Relaxed surfaces of RbBa2IrO6 (P21/c)

Miller indices refer to the conventional cell with roughly a = 6.1 Å, b = 6.6 Å, c = 10.7 Å, beta = 124.3°. A slab's termination, or an adsorbate's site, needn't be the most stable one. Unless it was free, the lattice is the bulk crystal's, which may come from another functional.

A (011) slab (16 Ba, 8 Ir, 48 O and 8 Rb atoms, net moment 16 μB), relaxed in RPBE with the first 36 atoms held:
80
Lattice="12.2393 0 0 6.0234 11.2823 0 0 0 26.6947" pbc="T T F"
O 1.595 2.844 11.292
O 7.715 2.844 11.292
O 6.678 5.384 11.259
O 12.798 5.384 11.259
O 9.924 7.737 11.437
O 16.044 7.737 11.437
O 7.44 8.898 11.598
O 13.559 8.898 11.598
Ba 6.07 11.153 11.656
Ba 12.189 11.153 11.656
Ba 3.058 5.149 12.146
Ba 9.177 5.149 12.146
O 9.69 10.373 12.139
O 15.81 10.373 12.139
O 5.231 3.336 12.357
O 11.35 3.336 12.357
Rb 3.012 1.641 13.347
Rb 9.131 1.641 13.347
Rb 6.023 7.282 13.347
Rb 12.143 7.282 13.347
O 6.816 11.227 14.338
O 12.936 11.227 14.338
Ba 8.989 9.414 14.549
Ba 15.109 9.414 14.549
O 2.357 4.191 14.556
O 8.476 4.191 14.556
Ba 5.977 3.41 15.038
Ba 12.097 3.41 15.038
O 4.607 5.666 15.097
O 10.727 5.666 15.097
O 8.242 6.827 15.258
O 14.362 6.827 15.258
O 4.428 0.437 15.402
O 10.548 0.437 15.402
O 5.368 9.179 15.436
O 11.488 9.179 15.436
Rb 6.681 10.335 7.924
Rb 8.935 5.854 8.199
O 13.007 3.889 8.971
O 6.977 3.97 8.965
O 8.263 8.305 9.141
O 14.698 8.25 9.166
Ba 9.014 2.081 9.337
Ba 2.984 2.324 9.317
Ba 5.51 7.098 9.715
O 10.66 9.586 9.694
O 16.941 9.668 9.734
Ba 12.313 7.485 9.789
O 8.267 10.945 9.943
O 14.397 10.888 9.922
O 5.442 1.938 10.023
O 11.521 1.892 10.048
O 10.495 4.435 9.951
O 4.42 4.511 9.959
Ir 6.067 3.647 10.625
Ir 12.162 3.637 10.623
Ir 9.05 9.289 10.633
Ir 15.238 9.33 10.617
Ir 2.928 5.233 16.078
Ir 9.116 5.274 16.062
Ir 6.005 10.926 16.072
Ir 12.1 10.916 16.07
O 12.862 1.389 16.647
O 6.701 1.343 16.671
O 7.671 10.129 16.744
O 13.746 10.052 16.735
O 9.9 3.619 16.752
O 3.769 3.676 16.773
Ba 5.853 7.079 16.905
O 13.465 4.896 16.96
O 7.507 4.978 17.001
Ba 12.656 7.465 16.979
Ba 9.159 0.957 17.378
Ba 3.129 1.2 17.358
O 3.468 6.314 17.529
O 9.903 6.259 17.554
O 11.19 10.594 17.73
O 17.398 10.674 17.724
Rb 9.231 8.709 18.496
Rb 11.486 4.228 18.771

A (011) slab with C added as an adsorbate (16 Ba, 1 C, 8 Ir, 48 O and 8 Rb atoms, net moment 15.9 μB), relaxed in RPBE with the first 54 atoms held:
81
Lattice="12.2393 0 0 6.0234 11.2823 0 0 0 26.6947" pbc="T T F"
Rb 6.681 10.335 6.674
Rb 8.935 5.854 6.949
O 13.007 3.889 7.721
O 6.977 3.97 7.715
O 14.698 8.25 7.916
O 8.263 8.305 7.891
Ba 9.014 2.081 8.087
Ba 2.984 2.324 8.067
O 10.66 9.586 8.444
Ba 5.51 7.098 8.465
Ba 12.313 7.485 8.539
O 16.941 9.668 8.484
O 10.495 4.435 8.701
O 4.42 4.511 8.709
O 8.267 10.945 8.693
O 14.397 10.888 8.672
O 5.442 1.938 8.773
O 11.521 1.892 8.798
Ir 6.067 3.647 9.375
Ir 12.162 3.637 9.373
Ir 9.05 9.289 9.383
Ir 15.238 9.33 9.367
O 1.595 2.844 10.042
O 7.715 2.844 10.042
O 6.678 5.384 10.009
O 12.798 5.384 10.009
O 9.924 7.737 10.187
O 16.044 7.737 10.187
O 7.44 8.898 10.348
O 13.559 8.898 10.348
Ba 6.07 11.153 10.406
Ba 12.189 11.153 10.406
Ba 3.058 5.149 10.896
Ba 9.177 5.149 10.896
O 9.69 10.373 10.889
O 15.81 10.373 10.889
O 5.231 3.336 11.107
O 11.35 3.336 11.107
Rb 3.012 1.641 12.097
Rb 9.131 1.641 12.097
Rb 6.023 7.282 12.097
Rb 12.143 7.282 12.097
O 6.816 11.227 13.088
O 12.936 11.227 13.088
O 2.357 4.191 13.306
O 8.476 4.191 13.306
Ba 8.989 9.414 13.299
Ba 15.109 9.414 13.299
Ba 5.977 3.41 13.788
Ba 12.097 3.41 13.788
O 4.607 5.666 13.847
O 10.727 5.666 13.847
O 8.242 6.827 14.008
O 14.362 6.827 14.008
O 11.467 9.09 14.01
O 4.288 0.327 14.153
O 10.415 0.212 14.46
Ir 5.785 10.595 14.456
Ir 2.898 5.267 14.827
Ir 9.119 5.256 14.81
Ir 12.02 10.823 14.775
O 13.677 10.039 15.442
O 6.463 1.301 15.525
O 9.975 3.582 15.476
O 3.844 3.765 15.545
O 6.535 9.333 15.466
O 7.496 4.75 15.744
O 13.444 4.928 15.662
Ba 12.382 7.425 15.699
Ba 5.911 6.624 15.842
Ba 8.912 1.33 16.306
O 3.45 6.34 16.29
O 9.759 6.267 16.3
Ba 3.628 1.401 16.424
O 13.163 1.827 16.36
O 11.086 10.327 16.401
C 0.538 1.006 17.322
Rb 11.726 3.957 17.649
Rb 8.817 9.048 17.562
O 11.54 1.021 17.724
O 1.448 0.23 17.861

A (011) slab with O added as an adsorbate (16 Ba, 8 Ir, 49 O and 8 Rb atoms, net moment 16 μB), relaxed in RPBE with the first 54 atoms held:
81
Lattice="12.2393 0 0 6.0234 11.2823 0 0 0 26.6947" pbc="T T F"
Rb 6.681 10.335 6.674
Rb 8.935 5.854 6.949
O 13.007 3.889 7.721
O 6.977 3.97 7.715
O 14.698 8.25 7.916
O 8.263 8.305 7.891
Ba 9.014 2.081 8.087
Ba 2.984 2.324 8.067
O 10.66 9.586 8.444
Ba 5.51 7.098 8.465
Ba 12.313 7.485 8.539
O 16.941 9.668 8.484
O 10.495 4.435 8.701
O 4.42 4.511 8.709
O 8.267 10.945 8.693
O 14.397 10.888 8.672
O 5.442 1.938 8.773
O 11.521 1.892 8.798
Ir 6.067 3.647 9.375
Ir 12.162 3.637 9.373
Ir 9.05 9.289 9.383
Ir 15.238 9.33 9.367
O 1.595 2.844 10.042
O 7.715 2.844 10.042
O 6.678 5.384 10.009
O 12.798 5.384 10.009
O 9.924 7.737 10.187
O 16.044 7.737 10.187
O 7.44 8.898 10.348
O 13.559 8.898 10.348
Ba 6.07 11.153 10.406
Ba 12.189 11.153 10.406
Ba 3.058 5.149 10.896
Ba 9.177 5.149 10.896
O 9.69 10.373 10.889
O 15.81 10.373 10.889
O 5.231 3.336 11.107
O 11.35 3.336 11.107
Rb 3.012 1.641 12.097
Rb 9.131 1.641 12.097
Rb 6.023 7.282 12.097
Rb 12.143 7.282 12.097
O 6.816 11.227 13.088
O 12.936 11.227 13.088
O 2.357 4.191 13.306
O 8.476 4.191 13.306
Ba 8.989 9.414 13.299
Ba 15.109 9.414 13.299
Ba 5.977 3.41 13.788
Ba 12.097 3.41 13.788
O 4.607 5.666 13.847
O 10.727 5.666 13.847
O 8.242 6.827 14.008
O 14.362 6.827 14.008
O 4.344 0.307 14.014
O 11.532 9.074 14.062
O 10.566 0.461 14.351
O 5.375 9.223 14.392
Ir 2.918 5.24 14.821
Ir 9.104 5.284 14.821
Ir 12.028 10.823 14.755
Ir 6.077 10.984 14.829
O 6.387 1.33 15.452
O 12.927 1.415 15.457
O 3.764 3.678 15.507
O 9.932 3.672 15.544
O 13.688 10.122 15.466
O 7.703 10.168 15.528
O 7.475 4.902 15.729
O 13.449 4.86 15.692
Ba 5.869 6.972 15.686
Ba 12.393 7.261 15.694
Ba 3.322 1.169 16.083
Ba 8.819 1.223 16.095
O 3.469 6.274 16.288
O 9.802 6.33 16.273
O 11.071 10.411 16.38
O 17.649 10.658 16.841
Rb 9.104 8.722 17.407
Rb 11.984 3.315 17.471
O 11.067 0.383 17.552

A (011) slab with O added as an adsorbate (16 Ba, 8 Ir, 49 O and 8 Rb atoms, net moment 16 μB), relaxed in RPBE with the first 54 atoms held:
81
Lattice="12.2393 0 0 6.0234 11.2823 0 0 0 26.6947" pbc="T T F"
Rb 6.681 10.335 6.674
Rb 8.935 5.854 6.949
O 13.007 3.889 7.721
O 6.977 3.97 7.715
O 14.698 8.25 7.916
O 8.263 8.305 7.891
Ba 9.014 2.081 8.087
Ba 2.984 2.324 8.067
O 10.66 9.586 8.444
Ba 5.51 7.098 8.465
Ba 12.313 7.485 8.539
O 16.941 9.668 8.484
O 10.495 4.435 8.701
O 4.42 4.511 8.709
O 8.267 10.945 8.693
O 14.397 10.888 8.672
O 5.442 1.938 8.773
O 11.521 1.892 8.798
Ir 6.067 3.647 9.375
Ir 12.162 3.637 9.373
Ir 9.05 9.289 9.383
Ir 15.238 9.33 9.367
O 1.595 2.844 10.042
O 7.715 2.844 10.042
O 6.678 5.384 10.009
O 12.798 5.384 10.009
O 9.924 7.737 10.187
O 16.044 7.737 10.187
O 7.44 8.898 10.348
O 13.559 8.898 10.348
Ba 6.07 11.153 10.406
Ba 12.189 11.153 10.406
Ba 3.058 5.149 10.896
Ba 9.177 5.149 10.896
O 9.69 10.373 10.889
O 15.81 10.373 10.889
O 5.231 3.336 11.107
O 11.35 3.336 11.107
Rb 3.012 1.641 12.097
Rb 9.131 1.641 12.097
Rb 6.023 7.282 12.097
Rb 12.143 7.282 12.097
O 6.816 11.227 13.088
O 12.936 11.227 13.088
O 2.357 4.191 13.306
O 8.476 4.191 13.306
Ba 8.989 9.414 13.299
Ba 15.109 9.414 13.299
Ba 5.977 3.41 13.788
Ba 12.097 3.41 13.788
O 4.607 5.666 13.847
O 10.727 5.666 13.847
O 8.242 6.827 14.008
O 14.362 6.827 14.008
O 4.405 0.426 14.065
O 10.555 0.472 14.136
O 11.535 9.142 14.193
O 5.405 9.193 14.239
Ir 2.938 5.244 14.82
Ir 9.086 5.264 14.762
Ir 12.081 10.908 14.791
Ir 6.016 10.956 14.834
O 6.665 1.347 15.393
O 12.867 1.441 15.401
O 3.8 3.698 15.524
O 13.757 10.087 15.494
O 7.678 10.181 15.52
O 9.934 3.765 15.616
O 7.474 4.939 15.703
O 13.502 4.884 15.705
Ba 5.871 7.071 15.688
Ba 12.796 7.516 15.868
Ba 3.157 1.226 16.046
Ba 9.126 0.949 16.119
O 3.467 6.347 16.275
O 9.635 6.596 16.293
O 11.159 10.626 16.448
O 17.389 10.751 16.486
O 10.641 6.359 17.256
Rb 11.88 3.821 17.569
Rb 9.276 8.945 17.571

A (011) slab (16 Ba, 8 Ir, 48 O and 8 Rb atoms, net moment 16 μB), relaxed in RPBE with the first 54 atoms held:
80
Lattice="12.2393 0 0 6.0234 11.2823 0 0 0 26.6947" pbc="T T F"
Rb 6.681 10.335 6.674
Rb 8.935 5.854 6.949
O 13.007 3.889 7.721
O 6.977 3.97 7.715
O 14.698 8.25 7.916
O 8.263 8.305 7.891
Ba 9.014 2.081 8.087
Ba 2.984 2.324 8.067
O 10.66 9.586 8.444
Ba 5.51 7.098 8.465
Ba 12.313 7.485 8.539
O 16.941 9.668 8.484
O 10.495 4.435 8.701
O 4.42 4.511 8.709
O 8.267 10.945 8.693
O 14.397 10.888 8.672
O 5.442 1.938 8.773
O 11.521 1.892 8.798
Ir 6.067 3.647 9.375
Ir 12.162 3.637 9.373
Ir 9.05 9.289 9.383
Ir 15.238 9.33 9.367
O 1.595 2.844 10.042
O 7.715 2.844 10.042
O 6.678 5.384 10.009
O 12.798 5.384 10.009
O 9.924 7.737 10.187
O 16.044 7.737 10.187
O 7.44 8.898 10.348
O 13.559 8.898 10.348
Ba 6.07 11.153 10.406
Ba 12.189 11.153 10.406
Ba 3.058 5.149 10.896
Ba 9.177 5.149 10.896
O 9.69 10.373 10.889
O 15.81 10.373 10.889
O 5.231 3.336 11.107
O 11.35 3.336 11.107
Rb 3.012 1.641 12.097
Rb 9.131 1.641 12.097
Rb 6.023 7.282 12.097
Rb 12.143 7.282 12.097
O 6.816 11.227 13.088
O 12.936 11.227 13.088
O 2.357 4.191 13.306
O 8.476 4.191 13.306
Ba 8.989 9.414 13.299
Ba 15.109 9.414 13.299
Ba 5.977 3.41 13.788
Ba 12.097 3.41 13.788
O 4.607 5.666 13.847
O 10.727 5.666 13.847
O 8.242 6.827 14.008
O 14.362 6.827 14.008
O 4.394 0.433 14.069
O 10.54 0.425 14.108
O 11.493 9.135 14.115
O 5.413 9.174 14.209
Ir 2.924 5.235 14.828
Ir 9.117 5.275 14.811
Ir 6.003 10.935 14.818
Ir 12.06 10.892 14.781
O 6.627 1.318 15.428
O 12.851 1.402 15.384
O 9.9 3.616 15.5
O 3.769 3.68 15.52
O 13.707 10.043 15.473
O 7.669 10.157 15.509
O 13.461 4.895 15.708
Ba 5.854 7.052 15.659
Ba 12.612 7.46 15.713
O 7.507 4.968 15.751
Ba 9.122 0.96 16.082
Ba 3.136 1.191 16.073
O 3.469 6.31 16.281
O 9.901 6.261 16.305
O 11.112 10.534 16.413
O 17.371 10.711 16.459
Rb 9.177 8.696 17.274
Rb 11.492 4.204 17.521
